Relaxed structures from a DFT study of the etch step *Ga + *OH + HF(g) + H2O(g) → *Ga-F + H2O(g) + H2O(g) (HF turning OH into H2O, with H2O as the proton's relay) on GaN(0001), with OH on three in four of the top Ga atoms and H2O on the rest

They can include metastable forms and reference structures, such as a clean host or a free molecule. Learned potentials proposed many of the starting structures, and made any amorphous part.

A slab (FGa48H27N48O13), relaxed in r2SCAN+rVV10 with the first 57 atoms held:
137
Lattice="11.0056 0 0 -5.5028 9.5311 0 0 0 27.5" pbc="T T F"
H 1.828 0.011 6
H -0.904 1.588 6.001
H 1.827 3.166 6.001
H 7.331 3.188 6
H 4.599 4.765 6.001
H 7.33 6.343 6
H 1.828 6.365 6.001
H -0.904 7.942 6.001
H 1.828 9.52 6.001
N 7.339 0.003 7.021
N 4.586 1.588 6.954
N 10.085 1.588 7.021
N 1.836 3.18 7.021
N 7.339 3.174 7.02
N -0.917 4.766 6.954
N 4.582 4.765 7.021
N -3.667 6.357 7.02
N 1.836 6.351 7.021
N -0.921 7.942 7.021
N 4.586 7.943 6.954
N -3.667 9.528 7.02
Ga 3.708 0.068 7.604
Ga 0.917 1.588 7.64
Ga 6.341 1.589 7.604
Ga 3.708 3.109 7.604
Ga -1.795 3.245 7.604
Ga 0.839 4.766 7.604
Ga 6.42 4.765 7.64
Ga -1.795 6.286 7.604
Ga 3.708 6.422 7.604
Ga 0.917 7.943 7.641
Ga 6.342 7.943 7.604
Ga 3.708 9.463 7.603
N 3.668 0 9.56
N 9.171 0 9.56
N 0.917 1.589 9.56
N 6.42 1.589 9.56
N -1.834 3.177 9.56
N 3.668 3.177 9.56
N 0.917 4.766 9.56
N 6.42 4.766 9.56
N -1.834 6.354 9.56
N 3.668 6.354 9.56
N -4.586 7.943 9.56
N 0.917 7.943 9.56
Ga 1.834 0 10.198
Ga 7.337 0 10.198
Ga -0.917 1.589 10.198
Ga 4.586 1.589 10.198
Ga 1.834 3.177 10.198
Ga 7.337 3.177 10.198
Ga -0.917 4.766 10.198
Ga 4.586 4.766 10.198
Ga -3.669 6.354 10.198
Ga 1.834 6.354 10.198
Ga -0.917 7.943 10.198
Ga 4.586 7.943 10.198
N -0.918 1.593 12.14
N 4.577 1.602 12.135
N 1.831 3.18 12.15
N 7.338 3.165 12.131
N -0.917 4.763 12.145
N 4.587 4.775 12.136
N -3.663 6.345 12.132
N -0.899 7.946 12.141
N 4.581 7.953 12.138
N -3.671 9.526 12.132
N 1.832 6.352 12.161
N 1.83 9.518 12.152
Ga 3.675 0.004 12.764
Ga 9.17 0.01 12.802
Ga 0.914 1.584 12.774
Ga 6.409 1.581 12.783
Ga 3.671 3.193 12.792
Ga 9.166 3.179 12.8
Ga 6.424 4.749 12.769
Ga 0.907 4.765 12.81
Ga -1.823 6.36 12.777
Ga 3.676 6.366 12.797
Ga 0.922 7.936 12.837
Ga 6.415 7.93 12.761
N 3.668 0.012 14.689
N 9.171 0.028 14.75
N 0.925 1.57 14.714
N 6.384 1.576 14.713
N 3.671 3.222 14.745
N 9.155 3.182 14.742
N 6.435 4.744 14.691
N -1.82 6.373 14.713
N 3.699 6.388 14.736
N 6.426 7.915 14.704
N 0.897 4.752 14.781
N 0.924 7.922 14.819
Ga 1.839 3.168 15.321
Ga -3.652 6.329 15.268
Ga -3.658 9.51 15.267
Ga 7.327 0.02 15.384
Ga -0.91 1.617 15.391
Ga 4.562 1.604 15.369
Ga 7.318 3.154 15.377
Ga -0.949 4.771 15.411
Ga 4.62 4.803 15.379
Ga 1.882 6.324 15.411
Ga -0.937 7.968 15.396
Ga 4.599 7.977 15.392
O 7.354 0.216 17.221
O 4.197 1.678 17.178
O -0.579 1.79 17.201
O 1.882 2.84 17.223
O 7.283 2.937 17.2
O -1.32 4.819 17.211
O 5.029 4.918 17.174
O 2.285 6.024 17.176
O 7.384 6.079 17.187
O 4.913 8.236 17.201
O -1.317 8.256 17.177
O -3.67 9.251 17.184
H 7.315 1.18 17.438
H 1.043 2.334 17.439
H 2.731 2.301 17.405
H -2.8 5.503 17.379
H 6.524 5.604 17.413
H -4.522 8.748 17.391
H -2.819 8.726 17.391
H 4.443 9.019 17.523
H 4.345 0.802 17.567
H -1.164 2.455 17.595
H 6.428 3.22 17.558
H 4.257 5.245 17.658
H 1.492 5.841 17.707
H -0.758 5.39 17.775
H -0.878 7.634 17.807
H 1.87 8.832 18.238
H 2.556 7.401 18.451
F 0.051 6.607 18.64
H 1.056 7.452 18.901
O 1.964 8.016 18.938

A slab (FGa48H27N48O13), relaxed in r2SCAN+rVV10 with the first 57 atoms held:
137
Lattice="11.0056 0 0 -5.5028 9.5311 0 0 0 27.5" pbc="T T F"
H 1.828 0.011 6
H -0.904 1.588 6.001
H 1.827 3.166 6.001
H 7.331 3.188 6
H 4.599 4.765 6.001
H 7.33 6.343 6
H 1.828 6.365 6.001
H -0.904 7.942 6.001
H 1.828 9.52 6.001
N 7.339 0.003 7.021
N 4.586 1.588 6.954
N 10.085 1.588 7.021
N 1.836 3.18 7.021
N 7.339 3.174 7.02
N -0.917 4.766 6.954
N 4.582 4.765 7.021
N -3.667 6.357 7.02
N 1.836 6.351 7.021
N -0.921 7.942 7.021
N 4.586 7.943 6.954
N -3.667 9.528 7.02
Ga 3.708 0.068 7.604
Ga 0.917 1.588 7.64
Ga 6.341 1.589 7.604
Ga 3.708 3.109 7.604
Ga -1.795 3.245 7.604
Ga 0.839 4.766 7.604
Ga 6.42 4.765 7.64
Ga -1.795 6.286 7.604
Ga 3.708 6.422 7.604
Ga 0.917 7.943 7.641
Ga 6.342 7.943 7.604
Ga 3.708 9.463 7.603
N 3.668 0 9.56
N 9.171 0 9.56
N 0.917 1.589 9.56
N 6.42 1.589 9.56
N -1.834 3.177 9.56
N 3.668 3.177 9.56
N 0.917 4.766 9.56
N 6.42 4.766 9.56
N -1.834 6.354 9.56
N 3.668 6.354 9.56
N -4.586 7.943 9.56
N 0.917 7.943 9.56
Ga 1.834 0 10.198
Ga 7.337 0 10.198
Ga -0.917 1.589 10.198
Ga 4.586 1.589 10.198
Ga 1.834 3.177 10.198
Ga 7.337 3.177 10.198
Ga -0.917 4.766 10.198
Ga 4.586 4.766 10.198
Ga -3.669 6.354 10.198
Ga 1.834 6.354 10.198
Ga -0.917 7.943 10.198
Ga 4.586 7.943 10.198
N -0.917 1.588 12.138
N 4.578 1.599 12.136
N 1.834 3.177 12.145
N 7.335 3.169 12.13
N -0.92 4.763 12.144
N 4.586 4.776 12.138
N -3.661 6.348 12.134
N -0.899 7.947 12.142
N 4.58 7.945 12.141
N -3.67 9.528 12.133
N 1.829 6.355 12.161
N 1.833 9.522 12.151
Ga 3.674 0.002 12.77
Ga 9.173 0.003 12.803
Ga 0.914 1.584 12.774
Ga 6.411 1.584 12.786
Ga 3.674 3.191 12.789
Ga 9.164 3.173 12.792
Ga 0.907 4.762 12.796
Ga 6.423 4.754 12.771
Ga -1.821 6.362 12.78
Ga 3.67 6.362 12.806
Ga 0.922 7.944 12.836
Ga 6.415 7.933 12.762
N 3.668 0.006 14.699
N 9.182 0.008 14.748
N 0.924 1.574 14.715
N 6.388 1.587 14.715
N 3.674 3.217 14.741
N 9.155 3.163 14.728
N 6.433 4.757 14.696
N -1.815 6.375 14.721
N 6.425 7.924 14.703
N 0.892 4.741 14.756
N 3.676 6.374 14.757
N 0.927 7.939 14.814
Ga 1.842 3.167 15.31
Ga -3.653 6.34 15.267
Ga -3.659 9.516 15.276
Ga 7.339 0.035 15.403
Ga -0.912 1.594 15.39
Ga 4.568 1.601 15.365
Ga 7.323 3.164 15.379
Ga -0.957 4.757 15.376
Ga 4.618 4.796 15.388
Ga 1.843 6.321 15.394
Ga -0.923 7.967 15.412
Ga 4.6 7.958 15.398
O 7.463 0.296 17.207
O 4.216 1.692 17.178
O -0.551 1.897 17.176
O 1.942 2.848 17.215
O 7.302 3.042 17.208
O 5.03 4.87 17.184
O -1.199 4.96 17.194
O 2.055 6.031 17.196
O 7.425 6.13 17.195
O 5.044 8.106 17.18
O -1.28 8.274 17.193
O -3.672 9.265 17.194
H 7.317 1.247 17.409
H 2.81 2.309 17.378
H -2.741 5.601 17.397
H -4.527 8.751 17.405
H -2.831 8.75 17.421
H 1.128 2.34 17.476
H 6.435 3.323 17.54
H 6.597 5.636 17.452
H 4.362 0.819 17.577
H -1.187 4.089 17.617
H 1.244 5.719 17.622
H 4.268 5.11 17.725
H 9.826 1.475 17.772
H -0.767 7.823 17.89
H 4.352 8.124 17.858
H 2.517 7.218 18.266
H 2.355 8.762 18.336
O 2.578 7.973 18.906
F 0.21 7.391 19.327
H 1.156 7.676 19.295

A slab (FGa48H27N48O13), relaxed in r2SCAN+rVV10 with the first 57 atoms held:
137
Lattice="11.0056 0 0 -5.5028 9.5311 0 0 0 27.5" pbc="T T F"
H 1.828 0.011 6
H -0.904 1.588 6.001
H 1.827 3.166 6.001
H 7.331 3.188 6
H 4.599 4.765 6.001
H 7.33 6.343 6
H 1.828 6.365 6.001
H -0.904 7.942 6.001
H 1.828 9.52 6.001
N 7.339 0.003 7.021
N 4.586 1.588 6.954
N 10.085 1.588 7.021
N 1.836 3.18 7.021
N 7.339 3.174 7.02
N -0.917 4.766 6.954
N 4.582 4.765 7.021
N -3.667 6.357 7.02
N 1.836 6.351 7.021
N -0.921 7.942 7.021
N 4.586 7.943 6.954
N -3.667 9.528 7.02
Ga 3.708 0.068 7.604
Ga 0.917 1.588 7.64
Ga 6.341 1.589 7.604
Ga 3.708 3.109 7.604
Ga -1.795 3.245 7.604
Ga 0.839 4.766 7.604
Ga 6.42 4.765 7.64
Ga -1.795 6.286 7.604
Ga 3.708 6.422 7.604
Ga 0.917 7.943 7.641
Ga 6.342 7.943 7.604
Ga 3.708 9.463 7.603
N 3.668 0 9.56
N 9.171 0 9.56
N 0.917 1.589 9.56
N 6.42 1.589 9.56
N -1.834 3.177 9.56
N 3.668 3.177 9.56
N 0.917 4.766 9.56
N 6.42 4.766 9.56
N -1.834 6.354 9.56
N 3.668 6.354 9.56
N -4.586 7.943 9.56
N 0.917 7.943 9.56
Ga 1.834 0 10.198
Ga 7.337 0 10.198
Ga -0.917 1.589 10.198
Ga 4.586 1.589 10.198
Ga 1.834 3.177 10.198
Ga 7.337 3.177 10.198
Ga -0.917 4.766 10.198
Ga 4.586 4.766 10.198
Ga -3.669 6.354 10.198
Ga 1.834 6.354 10.198
Ga -0.917 7.943 10.198
Ga 4.586 7.943 10.198
N -0.914 1.602 12.135
N 4.589 1.592 12.145
N 1.838 3.167 12.135
N 4.594 4.771 12.147
N 7.339 6.344 12.15
N 1.834 6.353 12.135
N -0.918 7.932 12.146
N 4.579 7.957 12.13
N -3.664 9.527 12.127
N 1.82 9.524 12.143
N 7.34 3.171 12.15
N -0.923 4.776 12.151
Ga 9.163 0.021 12.769
Ga 0.92 1.574 12.778
Ga 6.418 1.583 12.806
Ga -1.829 3.187 12.808
Ga 3.672 3.18 12.78
Ga 0.917 4.759 12.772
Ga 6.43 4.755 12.804
Ga -1.838 6.357 12.831
Ga 3.668 6.369 12.768
Ga 0.91 7.93 12.804
Ga 6.415 7.943 12.762
Ga -1.83 9.527 12.782
N 9.16 0.042 14.701
N 0.933 1.562 14.709
N 3.674 3.198 14.74
N 0.932 4.741 14.699
N 3.681 6.389 14.713
N 0.91 7.904 14.747
N 6.397 7.95 14.688
N -1.826 9.529 14.708
N 6.414 1.57 14.763
N -1.821 3.197 14.754
N 6.427 4.738 14.762
N -1.861 6.363 14.811
Ga 1.828 3.158 15.299
Ga 4.589 4.788 15.306
Ga 4.58 7.991 15.29
Ga -0.898 1.611 15.371
Ga 4.572 1.584 15.368
Ga 7.36 3.146 15.414
Ga -0.892 4.777 15.422
Ga 1.842 6.32 15.367
Ga 7.286 6.364 15.382
Ga -0.921 7.958 15.425
Ga -3.65 9.506 15.361
Ga 1.832 9.503 15.364
O -0.568 1.53 17.185
O 4.336 1.706 17.197
O 1.959 2.816 17.209
O 7.515 3.04 17.242
O -0.411 4.732 17.167
O 4.462 5.038 17.214
O 2.156 6.047 17.169
O 6.778 6.466 17.169
O -0.862 8.347 17.222
O 4.376 8.288 17.214
O -3.701 9.211 17.175
O 2.065 9.274 17.188
H 3.381 8.612 17.336
H 2.818 2.303 17.391
H 3.522 5.472 17.37
H -4.154 7.416 17.41
H 1.163 2.292 17.48
H 1.406 5.533 17.525
H 5.188 5.665 17.459
H -2.793 9.073 17.489
H 4.889 9.094 17.461
H 4.483 0.827 17.584
H 6.789 2.524 17.617
H 1.305 8.806 17.567
H 9.739 1.995 17.667
H -0.839 5.307 17.822
H -0.976 7.619 17.862
H 7.294 5.581 18.442
H 7.898 4.191 18.559
O 7.789 5.012 19.091
F -1.299 6.375 19.081
H -2.147 5.724 19.166

A slab (FGa48H23N48O11), relaxed in r2SCAN+rVV10 with the first 57 atoms held:
131
Lattice="11.0056 0 0 -5.5028 9.5311 0 0 0 27.5" pbc="T T F"
H 1.828 0.011 6
H -0.904 1.588 6.001
H 1.827 3.166 6.001
H 7.331 3.188 6
H 4.599 4.765 6.001
H 7.33 6.343 6
H 1.828 6.365 6.001
H -0.904 7.942 6.001
H 1.828 9.52 6.001
N 7.339 0.003 7.021
N 4.586 1.588 6.954
N 10.085 1.588 7.021
N 1.836 3.18 7.021
N 7.339 3.174 7.02
N -0.917 4.766 6.954
N 4.582 4.765 7.021
N -3.667 6.357 7.02
N 1.836 6.351 7.021
N -0.921 7.942 7.021
N 4.586 7.943 6.954
N -3.667 9.528 7.02
Ga 3.708 0.068 7.604
Ga 0.917 1.588 7.64
Ga 6.341 1.589 7.604
Ga 3.708 3.109 7.604
Ga -1.795 3.245 7.604
Ga 0.839 4.766 7.604
Ga 6.42 4.765 7.64
Ga -1.795 6.286 7.604
Ga 3.708 6.422 7.604
Ga 0.917 7.943 7.641
Ga 6.342 7.943 7.604
Ga 3.708 9.463 7.603
N 3.668 0 9.56
N 9.171 0 9.56
N 0.917 1.589 9.56
N 6.42 1.589 9.56
N -1.834 3.177 9.56
N 3.668 3.177 9.56
N 0.917 4.766 9.56
N 6.42 4.766 9.56
N -1.834 6.354 9.56
N 3.668 6.354 9.56
N -4.586 7.943 9.56
N 0.917 7.943 9.56
Ga 1.834 0 10.198
Ga 7.337 0 10.198
Ga -0.917 1.589 10.198
Ga 4.586 1.589 10.198
Ga 1.834 3.177 10.198
Ga 7.337 3.177 10.198
Ga -0.917 4.766 10.198
Ga 4.586 4.766 10.198
Ga -3.669 6.354 10.198
Ga 1.834 6.354 10.198
Ga -0.917 7.943 10.198
Ga 4.586 7.943 10.198
N -0.91 1.598 12.131
N 1.835 3.174 12.144
N 7.337 3.165 12.149
N -0.918 4.777 12.142
N 4.589 4.769 12.146
N 7.335 6.343 12.136
N 1.831 6.352 12.141
N -0.912 7.939 12.142
N 4.579 7.953 12.133
N -3.663 9.527 12.127
N 1.822 9.528 12.149
N 4.589 1.593 12.152
Ga 9.166 0.019 12.77
Ga 0.922 1.574 12.779
Ga 6.416 1.581 12.821
Ga -1.825 3.187 12.788
Ga 3.669 3.18 12.788
Ga 0.911 4.764 12.791
Ga 6.427 4.756 12.792
Ga -1.841 6.36 12.806
Ga 3.665 6.365 12.771
Ga 0.915 7.933 12.811
Ga 6.42 7.938 12.76
Ga -1.83 9.527 12.788
N 9.173 0.038 14.705
N 0.937 1.56 14.711
N -1.815 3.194 14.722
N 6.424 4.737 14.739
N 0.913 4.753 14.739
N 3.678 6.382 14.717
N 6.411 7.936 14.686
N -1.829 9.528 14.717
N 6.411 1.57 14.8
N 3.667 3.199 14.752
N -1.862 6.365 14.751
N 0.919 7.914 14.758
Ga 1.82 3.163 15.307
Ga 4.595 4.786 15.306
Ga 4.596 7.979 15.271
Ga -0.895 1.615 15.36
Ga 4.559 1.584 15.399
Ga 7.366 3.163 15.369
Ga -0.923 4.783 15.409
Ga 1.847 6.33 15.395
Ga 7.309 6.35 15.382
Ga -0.928 7.946 15.399
Ga -3.654 9.499 15.366
Ga 1.849 9.502 15.387
F 7.64 3.195 17.138
O -0.594 1.7 17.175
O 4.168 1.697 17.194
O 1.831 2.867 17.224
O -0.703 5.043 17.206
O 4.634 5.043 17.214
O 2.18 6.089 17.19
O 6.908 6.291 17.182
O -0.926 8.188 17.222
O 4.495 8.228 17.204
O -3.811 9.218 17.181
O 2.214 9.308 17.192
H 2.658 2.319 17.427
H 0.99 2.367 17.441
H 5.471 5.592 17.41
H 3.566 8.684 17.359
H 3.785 5.515 17.457
H -4.039 7.198 17.521
H 5.205 8.835 17.502
H 9.646 2.071 17.633
H 1.441 5.628 17.614
H -0.848 7.322 17.648
H -2.928 9.094 17.56
H 4.453 0.913 17.68
H -1.496 4.792 17.696
H 1.508 8.845 17.661
